Relaxed structures from a DFT study of the aqueous cleavage of the Al-O bond of Al(OH)2(H2O)-OSi(OH)3 (a cluster model of a silicate of Al) by acetic acid; 3 further explicit waters

They can include metastable forms and fragments. Learned potentials proposed many of the starting structures.

The reactants' complex (1 Al, 2 C, 17 H, 12 O and 1 Si atoms, singlet), relaxed in B3LYP-D4 in a continuum of water:
33
pbc="F F F"
O -2.602 -1.16 1.293
Si -1.922 0.286 0.936
O -2.241 0.666 -0.633
O -2.752 1.312 1.924
O -0.34 0.328 1.215
Al 1.208 -0.39 0.928
O 2.239 0.756 0.091
O 1.828 -1.079 2.41
O 0.96 -1.783 -0.253
O -0.141 1.722 -2.108
C 0.394 2.799 -1.809
C -0.143 4.116 -2.284
O 1.441 2.88 -1.03
O 0.301 -3.186 3.183
O -0.922 -3.277 0.805
O 0.668 -0.849 -2.641
H -2.078 -1.969 1.081
H -1.512 1.045 -1.166
H -2.672 2.261 1.75
H 3.145 0.516 -0.148
H 2.765 -1.316 2.45
H 0.253 -2.445 0.015
H 0.807 -1.5 -1.219
H -0.077 -1.209 -3.146
H 0.664 4.85 -2.416
H -0.712 3.986 -3.213
H -0.826 4.498 -1.506
H 0.913 -2.435 2.956
H 0.88 -3.929 3.411
H -1.189 -4.159 0.503
H -0.502 -3.392 1.704
H 1.739 1.969 -0.629
H 0.425 0.088 -2.453

The products' complex (1 Al, 2 C, 17 H, 12 O and 1 Si atoms, singlet), relaxed in B3LYP-D4 in a continuum of water:
33
pbc="F F F"
O -3.784 2.462 -2.234
Si -2.447 2.224 -1.324
O -1.98 3.727 -0.89
O -2.821 1.274 -0.051
O -1.285 1.497 -2.242
Al 0.654 -0.303 0.216
O -0.753 0.108 1.159
O 0.963 1.09 -0.8
O 0.335 -1.72 -0.884
O 1.502 -2.481 2.45
C 2.305 -1.593 2.14
C 3.626 -1.425 2.839
O 2.079 -0.729 1.186
O -0.035 -3.797 0.609
O -1.397 -1.208 -2.737
O 0.468 3.569 0.262
H -4.342 1.701 -2.45
H -1.098 3.777 -0.434
H -2.069 0.816 0.424
H -1.049 -0.507 1.844
H 1.76 1.104 -1.35
H 0.125 -2.593 -0.407
H -0.332 -1.578 -1.641
H -0.397 1.385 -1.803
H 3.68 -0.415 3.275
H 4.437 -1.503 2.098
H 3.759 -2.181 3.621
H 0.441 -3.36 1.358
H -0.954 -3.885 0.905
H -1.093 -1.397 -3.639
H -1.442 -0.223 -2.674
H 0.414 3.493 1.227
H 0.729 2.668 -0.053

An intermediate (1 Al, 2 C, 17 H, 12 O and 1 Si atoms, singlet), relaxed in B3LYP-D4 in a continuum of water:
33
pbc="F F F"
O -0.672 -3.255 0.664
Si -0.188 -2.302 -0.586
O 1.454 -2.429 -0.796
O -0.884 -2.883 -1.954
O -0.612 -0.777 -0.387
Al -0.126 0.823 0.153
O -0.874 0.429 1.951
O 0.549 1.384 -1.594
O 1.475 1.075 0.893
O -1.379 2.144 0.078
C -1.99 2.772 -0.884
C -3.035 3.759 -0.434
O -1.743 2.585 -2.086
O 0.209 -1.835 2.873
O 2.475 -1.316 1.496
O 2.065 -0.499 -2.717
H -0.45 -2.904 1.556
H 1.982 -2.123 -0.017
H -0.744 -3.814 -2.181
H -0.503 -0.388 2.391
H 1.799 -0.835 -3.586
H 2.203 -0.369 1.305
H 2.118 1.497 0.307
H 1.065 0.706 -2.117
H -3.793 3.236 0.169
H -2.563 4.512 0.217
H -3.511 4.251 -1.291
H -0.823 1.143 2.606
H 1.149 -1.726 2.581
H 3.395 -1.289 1.796
H 0.23 -2.063 3.815
H -0.205 1.741 -2.126
H 1.929 -1.252 -2.095

An intermediate (1 Al, 2 C, 17 H, 12 O and 1 Si atoms, singlet), relaxed in B3LYP-D4 in a continuum of water:
33
pbc="F F F"
O -3.89 -0.575 1.805
Si -2.541 0.339 1.933
O -2.918 1.883 1.604
O -1.907 0.1 3.409
O -1.433 -0.089 0.762
Al -0.265 0.92 -0.458
O -1.497 2.184 -0.56
O 1.025 0.97 0.777
O 0.837 1.747 -1.851
O -0.954 -2.281 -0.338
C -0.425 -1.82 -1.373
C -0.005 -2.716 -2.501
O -0.198 -0.558 -1.539
O 0.676 0.723 3.417
O 2.66 -1.134 0.04
O 2.969 0.287 -2.279
H -3.922 -1.431 2.259
H -2.474 2.202 0.761
H -0.942 0.346 3.509
H -1.309 2.988 -1.062
H 1.719 1.623 0.61
H 1.1 2.672 -1.725
H 1.676 1.227 -2.074
H -1.325 -1.077 0.479
H -0.31 -3.753 -2.322
H 1.091 -2.66 -2.603
H -0.439 -2.346 -3.443
H 0.833 0.845 2.437
H 0.861 1.587 3.814
H 3.439 -1.159 0.616
H 2.072 -0.439 0.427
H 2.937 -0.307 -1.485
H 2.858 -0.299 -3.044

An intermediate (1 Al, 2 C, 17 H, 12 O and 1 Si atoms, singlet), relaxed in B3LYP-D4 in a continuum of water:
33
pbc="F F F"
O -3.07 -0.193 -1.903
Si -1.691 -0.987 -1.436
O -2.044 -2.578 -1.148
O -0.566 -0.892 -2.631
O -1.177 -0.332 -0.081
Al 0.356 0.513 0.344
O 1.344 -1.151 0.645
O -0.548 2.255 0.261
O 1.158 0.697 -1.292
O 0.021 0.519 2.345
C 1.103 1.166 2.514
C 1.617 1.542 3.864
O 1.741 1.451 1.446
O -2.685 2.486 -1.274
O -0.099 -3.403 0.677
O 3.226 -0.956 -1.309
H -3.453 -0.381 -2.773
H -2.337 -3.147 -1.876
H 0.178 -0.292 -2.345
H 2.095 -1.285 0.014
H -1.359 2.352 -0.327
H 0.404 -4.166 0.353
H 1.196 1.595 -1.647
H 3.138 -1.595 -2.032
H 0.823 1.486 4.618
H 2.059 2.548 3.834
H 2.417 0.832 4.132
H 0.817 -2 0.659
H 2.536 -0.258 -1.487
H -0.817 -3.268 0.017
H -2.938 1.569 -1.534
H -0.005 3.049 0.141
H -3.44 2.823 -0.768

A reactant or product on its own (1 Al, 7 H, 7 O and 1 Si atoms, singlet), relaxed in B3LYP-D4 in a continuum of water:
16
pbc="F F F"
O 0.134 1.216 2.75
Al 0.74 0.417 1.334
O 2.472 0.324 1.316
O 0.028 -1.332 1.302
O 0.112 0.955 -0.204
Si -0.574 0.39 -1.535
O 0.335 0.539 -2.889
O -0.872 -1.205 -1.175
O -1.94 1.174 -1.977
H -0.822 1.285 2.871
H 2.945 0.291 2.158
H -0.344 -1.583 0.41
H 0.518 -2.089 1.665
H 1.223 0.153 -2.888
H -1.303 -1.795 -1.811
H -2.653 1.261 -1.327
